Relaxed structures from a DFT study of these cases:
- Al on In's site with added H near the interface of amorphous HfO2 on amorphous In3GaZn2O8
- Al on In's site near the interface of amorphous HfO2 on amorphous In3GaZn2O8

They can include metastable forms and reference structures, such as a clean host or a free molecule. Learned potentials proposed many of the starting structures, and made any amorphous part.

A periodic cell (Ga10HHf40In30O160Zn20, charge -1), relaxed in r2SCAN:
261
Lattice="11 0 0 0 11 0 0 0 26.6804" pbc="T T T"
O 4.335 5.738 0.324
In 1.716 9.249 0.256
O 5.1 10.973 0.456
Ga 0.823 4.093 0.735
O 3.457 8.247 0.721
O 10.488 5.395 0.883
In 9.632 1.825 0.969
Zn 5.192 1.818 1.067
O 0.389 7.792 1.133
O 6.967 5.257 1.43
Zn 6.865 7.343 1.414
O 8.809 7.32 1.531
O 7.383 9.696 1.511
In 9.584 9.392 1.771
In 1.923 0.982 1.851
O 0.602 2.605 1.869
In 4.882 9.487 1.929
O 0.697 10.247 1.87
O 1.928 5.084 1.978
In 3.654 6.497 2.118
In 8.858 5.265 2.308
O 3.602 2.179 2.361
Ga 0.733 6.486 2.421
O 9.288 0.401 2.473
Zn 5.921 4.053 2.483
Zn 7.289 0.316 2.604
O 6.438 2.216 2.557
O 9.15 3.221 2.758
O 5.376 7.585 2.767
O 3.128 10.441 2.84
Zn 3.017 3.774 3.293
O 2.112 7.378 3.337
O 4.597 4.997 3.46
O 10.502 5.881 3.64
In 1.532 9.3 3.65
O 5.696 10.623 3.587
Zn 4.221 0.87 3.79
O 10.145 8.997 3.791
Zn 7.814 2.43 3.981
In 10.957 3.571 4.025
O 7.885 5.582 4.242
O 0.453 1.58 4.388
In 10.028 0.054 4.561
In 5.763 6.483 4.691
In 9.182 7.348 4.671
O 7.959 0.535 4.796
O 1.883 4.02 4.787
O 7.21 8.01 4.964
In 6.519 9.851 5.365
O 1.068 10.237 5.389
O 3.527 1.41 5.45
O 7.19 2.984 5.717
O 9.831 3.849 5.729
O 3.946 6.791 5.835
Ga 8.089 4.626 5.91
In 1.533 1.242 6.147
In 2.657 5.175 6.311
O 4.561 9.657 6.307
O 6.311 5.355 6.376
O 9.899 7.924 6.528
H 1.841 8.305 6.45
O 9.999 0.152 6.694
Ga 3.399 8.274 6.778
Ga 4.249 0.422 6.853
In 7.85 1.25 6.891
Zn 5.565 3.448 6.918
Zn 0.174 9.335 6.901
O 7.296 10.259 7.223
O 5.655 1.466 7.37
O 3.849 4.08 7.551
O 8.723 5.362 7.553
O 1.069 5.502 7.571
In 10.552 4.012 7.743
O 2.719 0.353 7.849
O 0.842 2.255 7.908
Ga 9.127 7.117 7.95
O 9.041 2.386 8.162
Zn 6.536 5.943 8.182
O 3.169 8.036 8.649
In 10.368 0.643 8.652
O 6.35 3.958 8.839
O 7.536 7.595 8.784
O 0.546 9.762 8.809
Zn 1.43 6.691 9.068
In 7.047 9.72 9.174
Zn 2.151 2.01 9.342
O 10.391 7.032 9.287
Zn 5.455 1.299 9.369
In 2.645 9.928 9.481
In 4.363 4.412 9.59
O 4.897 10.396 9.663
O 7.298 1.043 9.76
In 8.038 3.319 9.804
O 5.413 6.306 9.793
O 9.11 10.012 9.794
O 4.017 2.399 9.905
O 10.083 4.249 9.854
O 2.731 5.663 10.257
Ga 10.538 8.795 10.272
O 10.461 1.228 10.591
O 2.284 0.504 10.748
In 3.872 7.369 10.672
O 1.263 7.948 10.728
Ga 9.82 5.92 10.804
In 7.043 7.059 11.046
O 1.679 3.011 11.181
O 8.031 5.249 11.19
O 6.565 9.064 11.178
In 8.583 0.546 11.317
O 9.173 7.66 11.369
Ga 5.093 10.135 11.611
In 10.64 3.066 11.661
O 3.476 9.124 11.663
O 8.506 2.68 11.805
Zn 0.788 0.385 11.92
In 3.561 1.932 11.945
O 4.08 4.059 12.107
In 2.081 4.841 12.105
O 10.847 9.694 12.111
O 10.903 5.266 12.199
O 5.42 0.894 12.278
O 5.294 6.805 12.48
In 1.415 8.342 12.784
Zn 8.115 4.238 12.932
In 9.168 8.783 13.143
O 8.061 10.652 13.074
O 10.802 1.515 13.195
Ga 5.012 5.142 13.223
O 2.283 6.483 13.455
O 2.59 0.976 13.567
O 5.197 9.85 13.69
O 6.437 4.16 13.784
O 10.726 7.562 13.943
O 1.242 3.894 13.951
O 7.699 7.657 14.025
Zn 5.84 8.025 13.958
Hf 6.359 0.421 14.219
O 9.292 4.626 14.412
Hf 0.101 5.65 14.395
Zn 3.385 10.366 14.361
Zn 9.787 0.722 14.729
Hf 1.193 2.038 14.708
O 2.263 8.774 14.724
O 4.344 5.316 14.975
O 5.222 1.96 15.085
O 8.073 0.469 15.408
Hf 3.13 6.964 15.388
O 0.479 10.937 15.394
Zn 8.322 6.727 15.542
O 10.454 2.423 15.714
Hf 5.841 3.929 15.747
O 4.899 7.977 15.675
O 1.543 5.834 15.968
O 2.483 2.416 16.231
O 5.84 10.78 16.176
O 10.042 5.996 16.266
O 3.112 10.765 16.304
O 7.513 2.845 16.367
Hf 9.291 3.904 16.414
O 6.964 5.486 16.37
Hf 1.377 9.745 16.668
Hf 4.347 1.252 16.838
O 7.652 7.974 17.026
Hf 5.813 8.951 17.189
Hf 7.793 0.96 17.327
O 4.69 3.442 17.335
O 2.516 7.848 17.33
O 10.809 8.323 17.386
O 0.126 4.129 17.625
Hf 0.641 6.452 17.706
O 9.483 10.714 17.655
Hf 2.01 3.35 17.914
O 8.629 4.675 18.205
O 5.944 1.304 18.309
O 9.232 2.096 18.274
Hf 7.085 6.045 18.336
Hf 9.038 8.839 18.325
O 5.311 7.409 18.427
O 4.493 9.917 18.529
O 7.227 10.053 18.519
O 1.298 10.688 18.476
O 3.366 1.924 18.674
O 2.192 5.189 18.764
O 0.897 2.15 19.124
Hf 10.487 0.581 19.229
O 5.983 4.852 19.348
Hf 3.591 8.165 19.346
Hf 5.241 3.033 19.43
Hf 10.035 3.696 19.439
O 10.671 5.888 19.523
O 8.347 7.218 19.482
O 1.466 7.728 19.742
O 10.01 9.509 19.994
Hf 5.906 10.721 20.033
Hf 2.505 0.688 20.073
O 6.83 2.47 20.491
O 4.521 1.061 20.717
O 9.823 1.952 20.71
O 8.702 4.532 20.727
Hf 1.518 5.792 20.661
O 3.615 6.622 20.672
O 2.722 9.714 20.723
O 5.103 9.066 20.919
O 0.644 0.197 21.003
O 0.476 4.007 21.045
O 4.281 3.717 21.129
Hf 9.285 6.375 21.145
Hf 0.699 9.092 21.191
O 7.339 10.693 21.385
O 2.298 1.944 21.7
O 0.093 6.995 21.895
Hf 7.482 3.507 21.99
Hf 0.314 2.155 22.075
O 8.015 7.64 22.089
Hf 4.395 5.514 22.21
O 6.405 5.226 22.381
O 2.256 5.649 22.548
Hf 4.147 2.172 22.634
Hf 3.909 9.139 22.575
Hf 8.197 9.552 22.67
O 1.96 8.578 22.819
O 10.217 9.409 22.793
O 4.18 0.043 23.093
O 8.85 5.396 23.075
O 6.183 2.376 23.232
O 8.905 2.635 23.256
O 4.809 7.376 23.275
O 4.038 4.073 23.62
O 0.597 0.687 23.711
O 0.438 3.27 23.802
Hf 7.247 6.617 23.802
Hf 1.343 6.886 23.83
O 8.629 10.949 24.224
O 7.261 8.678 24.275
O 3.211 1.859 24.539
Hf 9.72 4.224 24.532
Hf 7.536 1.718 24.655
Hf 10.5 10.266 24.689
O 3.753 9.207 24.847
O 6.137 0.209 24.883
O 10.922 5.924 24.898
O 5.754 5.803 25.003
O 2.796 6.322 25.054
Hf 4.13 0.133 25.224
Hf 1.162 1.919 25.247
O 0.57 8.514 25.242
O 8.027 3.538 25.452
O 8.393 6.284 25.48
Hf 3.867 4.308 25.596
Hf 4.481 7.386 25.591
Hf 7.248 9.946 26.116
O 10.859 0.58 26.188
O 10.579 3.129 26.177
O 9.265 9.176 26.223
O 5.293 3.129 26.346
O 2.159 3.529 26.267
Zn 6.742 4.676 26.299
Hf 10.009 7.12 26.352
O 2.396 0.307 26.465
O 7.95 0.986 26.588
O 6.027 8.3 26.581

A periodic cell (Ga10HHf40In30O160Zn20, charge -1), relaxed in r2SCAN:
261
Lattice="11 0 0 0 11 0 0 0 26.6804" pbc="T T T"
O 4.351 5.745 0.327
In 1.723 9.257 0.278
O 5.086 0.019 0.495
O 3.475 8.267 0.714
Ga 0.832 4.103 0.756
O 10.486 5.398 0.899
In 9.626 1.833 0.971
Zn 5.118 1.881 1.094
O 0.394 7.796 1.141
O 7.005 5.285 1.438
Zn 6.893 7.369 1.431
O 7.402 9.687 1.497
O 8.838 7.351 1.58
In 9.617 9.395 1.804
In 1.913 0.977 1.933
O 0.604 2.621 1.923
In 4.891 9.517 1.947
O 0.707 10.239 1.899
O 1.933 5.101 1.97
In 3.652 6.52 2.105
In 8.892 5.261 2.346
Zn 7.233 0.396 2.41
O 3.591 2.191 2.41
Ga 0.737 6.494 2.447
O 9.24 0.404 2.503
O 6.45 2.274 2.53
Zn 5.95 4.123 2.526
O 9.163 3.195 2.759
O 5.374 7.614 2.752
O 3.151 10.446 2.863
Zn 3.026 3.816 3.301
O 2.123 7.394 3.309
O 4.594 5.041 3.475
O 5.759 10.695 3.585
O 10.491 5.946 3.669
In 1.568 9.317 3.713
Zn 4.225 0.87 3.84
O 10.273 9.07 3.88
Zn 7.795 2.445 3.991
In 0.004 3.341 4.02
O 7.869 5.608 4.225
O 0.651 1.262 4.306
In 9.927 0.078 4.565
O 1.833 4.044 4.749
In 5.715 6.605 4.692
In 9.201 7.376 4.663
O 7.245 8.1 4.84
O 7.983 0.668 4.946
In 6.582 9.915 5.382
O 3.505 1.376 5.496
O 9.741 3.613 5.633
O 7.026 3.086 5.671
O 3.816 6.952 5.721
O 1.959 9.687 5.719
Ga 8.059 4.65 5.852
In 1.543 0.951 6.236
In 2.554 5.313 6.244
O 6.308 5.504 6.353
O 4.708 9.669 6.407
O 9.796 7.962 6.541
Ga 3.226 8.457 6.638
O 10.614 10.9 6.554
Zn 5.464 3.572 6.842
Ga 4.271 0.41 6.884
H 1.515 7.634 6.877
In 7.614 1.424 6.959
Zn 0.401 9.011 6.963
O 7.43 10.354 7.239
O 5.566 1.567 7.432
O 8.798 5.294 7.449
O 3.822 4.261 7.48
O 1.002 5.344 7.575
In 10.53 3.875 7.681
O 2.784 0.345 7.941
O 0.814 2.143 7.904
Ga 9.115 7.043 7.934
O 9.059 2.271 8.11
Zn 6.429 6.01 8.169
In 10.316 0.508 8.573
O 3.145 8.119 8.561
O 6.349 4.013 8.78
O 7.529 7.555 8.768
Zn 1.411 6.692 8.94
O 0.551 9.714 8.883
In 7.026 9.67 9.135
O 10.389 7.002 9.269
Zn 5.415 1.31 9.44
Zn 2.093 2.003 9.362
In 4.329 4.428 9.534
In 2.655 9.931 9.534
O 4.961 10.397 9.666
O 7.279 1.162 9.756
In 8.005 3.316 9.792
O 10.012 4.21 9.814
O 5.364 6.33 9.801
O 9.073 10 9.751
O 3.975 2.435 9.898
O 2.684 5.646 10.184
Ga 10.534 8.757 10.274
O 10.433 1.2 10.525
In 3.776 7.372 10.619
O 1.286 7.886 10.749
O 2.292 0.515 10.787
Ga 9.793 5.891 10.779
In 6.999 7.042 11.067
O 1.644 3.013 11.166
O 7.998 5.241 11.187
O 6.605 9.065 11.183
In 8.557 0.546 11.28
O 9.163 7.643 11.341
In 10.611 3.037 11.62
O 3.492 9.136 11.629
Ga 5.122 10.121 11.618
O 8.497 2.674 11.814
Zn 0.74 0.371 11.87
In 3.547 1.948 11.956
O 4.034 4.073 12.111
In 2.04 4.856 12.06
O 10.825 9.669 12.079
O 10.87 5.244 12.176
O 5.417 0.898 12.268
O 5.259 6.81 12.484
In 1.387 8.33 12.793
Zn 8.098 4.227 12.934
In 9.136 8.774 13.114
O 8.062 10.665 13.057
O 10.808 1.496 13.175
Ga 4.978 5.146 13.224
O 2.254 6.469 13.454
O 2.615 1.002 13.598
O 5.198 9.851 13.685
O 6.41 4.163 13.776
O 1.226 3.896 13.939
O 10.695 7.555 13.933
O 7.68 7.651 14.016
Zn 5.818 8.016 13.962
Hf 6.358 0.424 14.216
O 9.27 4.635 14.413
Hf 0.088 5.642 14.385
Zn 3.379 10.371 14.361
Zn 9.783 0.718 14.709
Hf 1.186 2.046 14.694
O 2.256 8.775 14.712
O 4.333 5.32 14.986
O 5.222 1.959 15.086
O 8.072 0.461 15.404
Hf 3.116 6.963 15.387
O 0.473 10.935 15.395
Zn 8.319 6.726 15.533
O 10.436 2.424 15.699
Hf 5.835 3.929 15.744
O 4.885 7.98 15.68
O 1.531 5.831 15.963
O 2.469 2.411 16.233
O 5.839 10.78 16.176
O 10.038 5.993 16.266
O 3.11 10.758 16.311
O 7.508 2.841 16.368
Hf 9.284 3.904 16.413
O 6.967 5.481 16.369
Hf 1.37 9.75 16.673
Hf 4.343 1.252 16.837
O 7.65 7.972 17.027
Hf 5.81 8.95 17.189
Hf 7.792 0.956 17.324
O 4.685 3.437 17.334
O 2.505 7.843 17.326
O 10.805 8.32 17.392
O 0.12 4.122 17.626
Hf 0.636 6.448 17.702
O 9.482 10.712 17.662
Hf 2.004 3.345 17.915
O 8.627 4.67 18.212
O 5.943 1.303 18.312
O 9.225 2.09 18.287
Hf 7.085 6.041 18.335
Hf 9.035 8.837 18.329
O 5.31 7.408 18.429
O 4.494 9.913 18.533
O 7.224 10.051 18.521
O 1.291 10.689 18.484
O 3.362 1.922 18.678
O 2.186 5.186 18.764
O 0.892 2.15 19.134
Hf 10.481 0.579 19.241
O 5.982 4.847 19.345
Hf 5.239 3.03 19.433
Hf 10.035 3.692 19.445
Hf 3.594 8.163 19.354
O 10.672 5.886 19.528
O 8.347 7.214 19.486
O 1.471 7.729 19.753
O 10.007 9.507 20.003
Hf 5.905 10.72 20.035
Hf 2.502 0.691 20.08
O 6.825 2.465 20.504
O 4.518 1.058 20.722
O 9.822 1.954 20.727
O 8.704 4.528 20.738
Hf 1.521 5.791 20.663
O 3.62 6.613 20.671
O 2.722 9.719 20.731
O 5.1 9.065 20.925
O 0.642 0.199 21.015
O 4.285 3.715 21.136
O 0.476 4.008 21.057
Hf 9.29 6.372 21.147
Hf 0.702 9.092 21.198
O 7.339 10.687 21.389
O 2.299 1.944 21.712
O 0.095 6.997 21.902
Hf 7.486 3.5 21.999
Hf 0.317 2.159 22.089
O 8.026 7.638 22.096
Hf 4.4 5.514 22.215
O 6.413 5.223 22.388
Hf 4.149 2.17 22.643
O 2.261 5.653 22.553
Hf 3.912 9.149 22.586
Hf 8.206 9.552 22.673
O 1.964 8.581 22.827
O 10.223 9.416 22.805
O 4.189 0.052 23.109
O 8.861 5.39 23.091
O 6.187 2.376 23.252
O 8.9 2.633 23.281
O 4.807 7.381 23.28
O 4.038 4.074 23.625
O 0.604 0.687 23.733
O 0.437 3.267 23.823
Hf 7.262 6.61 23.81
Hf 1.35 6.888 23.838
O 8.625 10.944 24.25
O 7.274 8.672 24.276
O 3.213 1.86 24.554
Hf 9.726 4.224 24.552
Hf 7.53 1.723 24.68
Hf 10.507 10.264 24.702
O 6.141 0.204 24.909
O 10.933 5.924 24.914
O 3.762 9.217 24.855
O 5.765 5.805 25.004
O 2.805 6.323 25.06
Hf 4.134 0.14 25.252
Hf 1.173 1.912 25.273
O 0.584 8.518 25.252
O 8.043 3.533 25.491
O 8.403 6.289 25.496
Hf 3.865 4.317 25.599
Hf 4.492 7.394 25.592
Hf 7.275 9.924 26.102
O 10.852 0.58 26.212
O 10.6 3.13 26.209
O 9.284 9.172 26.233
O 5.298 3.137 26.335
O 2.17 3.523 26.294
Zn 6.748 4.687 26.317
Hf 10.024 7.122 26.368
O 2.392 0.322 26.495
O 7.944 0.98 26.626
O 6.045 8.301 26.575

A periodic cell (Ga10HHf40In30O160Zn20, charge -1), relaxed in r2SCAN:
261
Lattice="11 0 0 0 11 0 0 0 26.6804" pbc="T T T"
O 4.334 5.735 0.333
In 1.716 9.255 0.301
O 5.048 10.997 0.522
O 3.475 8.261 0.728
Ga 0.835 4.081 0.75
O 10.497 5.388 0.915
In 9.621 1.838 0.965
Zn 5.04 1.864 1.091
O 0.389 7.78 1.119
O 6.995 5.318 1.433
Zn 6.905 7.42 1.441
O 7.438 9.643 1.471
O 8.854 7.343 1.59
In 9.637 9.38 1.82
O 0.561 2.613 1.915
O 1.927 5.041 1.999
In 4.837 9.509 1.983
O 0.716 10.183 1.958
In 1.839 0.943 2.074
In 3.653 6.491 2.119
Zn 7.231 0.423 2.25
O 3.545 2.15 2.412
Zn 5.911 4.114 2.43
In 8.867 5.279 2.355
Ga 0.721 6.457 2.405
O 9.241 0.399 2.488
O 6.423 2.282 2.495
O 9.118 3.209 2.763
O 5.376 7.605 2.761
O 3.119 10.402 2.995
Zn 3.023 3.772 3.338
O 2.108 7.339 3.268
O 4.593 5.001 3.461
O 5.803 10.737 3.494
O 10.498 5.923 3.673
Zn 4.257 0.855 3.843
In 1.588 9.217 3.846
O 10.287 9.084 3.929
Zn 7.719 2.451 3.981
In 10.956 3.421 3.978
O 0.663 1.293 4.245
O 7.887 5.632 4.267
In 9.936 0.12 4.544
In 5.773 6.56 4.664
In 9.234 7.387 4.71
O 1.819 3.933 4.811
O 7.271 8.117 4.841
O 8.002 0.715 4.949
In 6.61 9.961 5.316
O 3.447 1.523 5.41
O 3.822 6.882 5.626
O 7.046 3.134 5.69
O 9.783 3.656 5.658
Ga 8.077 4.678 5.904
O 1.917 9.08 5.891
O 4.607 9.899 6.035
In 1.505 1.331 6.212
In 2.6 5.273 6.216
O 6.335 5.564 6.433
O 10.714 0.051 6.529
O 9.869 7.966 6.589
Ga 3.572 8.414 6.663
Ga 4.203 0.532 6.787
Zn 5.548 3.676 6.946
In 7.609 1.449 6.972
Zn 0.352 9.157 7.009
O 7.445 10.367 7.187
O 5.548 1.583 7.365
H 5.258 8.171 7.427
O 3.824 4.267 7.505
O 8.839 5.32 7.475
O 1.002 5.566 7.458
In 10.561 4.017 7.684
O 2.696 0.394 7.8
O 0.83 2.326 7.942
Zn 5.984 6.804 7.865
Ga 9.094 7.069 7.966
O 9.064 2.318 8.118
O 2.918 8.097 8.457
In 10.316 0.567 8.58
O 7.557 7.648 8.796
O 6.27 3.745 8.889
O 0.547 9.76 8.893
Zn 1.394 6.706 8.99
In 7.029 9.788 9.119
O 10.383 7.031 9.288
Zn 5.436 1.436 9.381
Zn 2.062 2.08 9.412
In 2.666 9.998 9.432
In 4.374 4.456 9.554
O 4.875 10.461 9.6
O 7.265 1.002 9.693
O 5.325 6.392 9.703
O 9.111 10.026 9.748
In 8.052 3.418 9.762
O 10.068 4.268 9.823
O 3.933 2.458 9.899
O 2.683 5.647 10.196
Ga 10.532 8.79 10.289
O 10.444 1.244 10.525
In 3.743 7.386 10.631
O 2.269 0.534 10.747
Ga 9.808 5.942 10.808
O 1.25 7.868 10.784
In 6.995 7.075 10.938
O 6.549 9.093 11.121
O 1.633 3.028 11.213
O 8.005 5.279 11.166
In 8.559 0.573 11.262
O 9.144 7.68 11.352
Ga 5.084 10.164 11.548
In 10.601 3.067 11.645
O 3.466 9.165 11.584
O 8.474 2.702 11.757
Zn 0.746 0.392 11.872
In 3.545 1.957 11.948
O 4.04 4.088 12.108
In 2.047 4.872 12.084
O 10.821 9.697 12.099
O 5.406 0.911 12.247
O 10.866 5.264 12.2
O 5.269 6.813 12.428
In 1.368 8.347 12.81
Zn 8.09 4.255 12.909
O 8.037 10.684 13.028
In 9.121 8.797 13.124
O 10.783 1.512 13.175
Ga 4.992 5.165 13.211
O 2.264 6.49 13.459
O 2.587 1 13.574
O 5.169 9.863 13.661
O 6.415 4.168 13.764
O 10.68 7.566 13.945
Zn 5.803 8.033 13.91
O 1.216 3.908 13.954
O 7.667 7.703 14.052
Hf 6.347 0.413 14.197
O 9.259 4.636 14.405
Hf 0.073 5.651 14.396
Zn 3.367 10.382 14.357
Zn 9.774 0.722 14.715
Hf 1.174 2.051 14.694
O 2.247 8.782 14.723
O 4.34 5.326 14.973
O 5.213 1.955 15.069
O 8.065 0.429 15.397
Hf 3.117 6.965 15.387
O 0.469 10.941 15.394
Zn 8.307 6.73 15.531
O 10.424 2.425 15.699
Hf 5.833 3.92 15.729
O 4.887 7.983 15.654
O 1.524 5.839 15.965
O 2.463 2.413 16.228
O 5.83 10.777 16.169
O 10.024 5.988 16.271
O 3.102 10.763 16.309
O 7.502 2.821 16.354
Hf 9.266 3.904 16.411
O 6.978 5.459 16.365
Hf 1.364 9.749 16.668
Hf 4.344 1.25 16.829
O 7.641 7.954 17.038
Hf 5.804 8.94 17.175
Hf 7.786 0.938 17.315
O 4.694 3.426 17.325
O 2.509 7.843 17.33
O 10.802 8.312 17.392
O 0.109 4.113 17.624
Hf 0.631 6.442 17.707
O 9.48 10.697 17.659
Hf 1.991 3.335 17.915
O 8.617 4.652 18.217
O 5.939 1.291 18.309
O 9.214 2.072 18.291
Hf 7.078 6.031 18.332
Hf 9.03 8.824 18.329
O 5.3 7.392 18.412
O 4.492 9.897 18.528
O 7.22 10.041 18.512
O 1.286 10.678 18.484
O 3.358 1.916 18.675
O 2.18 5.174 18.762
O 0.883 2.137 19.132
Hf 10.473 0.565 19.243
O 5.975 4.838 19.346
Hf 3.588 8.147 19.344
Hf 5.236 3.019 19.431
Hf 10.028 3.674 19.445
O 10.665 5.869 19.53
O 8.342 7.197 19.487
O 1.461 7.711 19.746
O 9.999 9.493 20.005
Hf 5.901 10.704 20.029
Hf 2.499 0.675 20.074
O 6.816 2.451 20.508
O 4.513 1.038 20.721
O 9.82 1.937 20.733
O 8.701 4.508 20.744
Hf 1.515 5.776 20.665
O 3.614 6.599 20.669
O 2.719 9.702 20.723
O 5.1 9.05 20.921
O 0.642 0.182 21.014
O 4.281 3.695 21.137
O 0.475 3.99 21.057
Hf 9.284 6.354 21.147
Hf 0.701 9.077 21.193
O 7.338 10.672 21.382
O 2.299 1.924 21.712
O 0.089 6.982 21.902
Hf 7.48 3.482 22.004
Hf 0.32 2.141 22.091
O 8.022 7.623 22.094
Hf 4.391 5.494 22.212
O 6.405 5.203 22.389
Hf 4.145 2.144 22.648
O 2.256 5.638 22.552
Hf 3.912 9.13 22.582
Hf 8.207 9.538 22.665
O 1.963 8.562 22.818
O 10.221 9.407 22.803
O 4.19 0.029 23.115
O 8.848 5.373 23.097
O 6.183 2.356 23.263
O 8.888 2.613 23.29
O 4.811 7.363 23.277
O 4.032 4.05 23.622
O 0.608 0.669 23.742
O 0.435 3.243 23.825
Hf 7.246 6.595 23.805
Hf 1.346 6.876 23.839
O 7.269 8.657 24.263
O 8.612 10.925 24.263
Hf 9.727 4.197 24.544
O 3.213 1.834 24.564
Hf 7.516 1.707 24.695
Hf 10.508 10.244 24.703
O 6.127 0.19 24.937
O 10.922 5.908 24.907
O 3.748 9.191 24.853
O 5.748 5.784 25.004
O 2.799 6.304 25.058
O 0.591 8.505 25.247
Hf 4.117 0.11 25.268
Hf 1.177 1.882 25.293
O 8.047 3.51 25.507
O 8.384 6.277 25.503
Hf 3.867 4.306 25.596
Hf 4.481 7.38 25.601
Hf 7.285 9.885 26.082
O 10.836 0.557 26.22
O 10.599 3.118 26.203
O 9.289 9.143 26.214
O 2.168 3.515 26.282
Zn 6.77 4.701 26.311
O 5.297 3.141 26.361
Hf 10.019 7.111 26.356
O 2.375 0.303 26.514
O 6.046 8.284 26.552
O 7.923 0.963 26.658
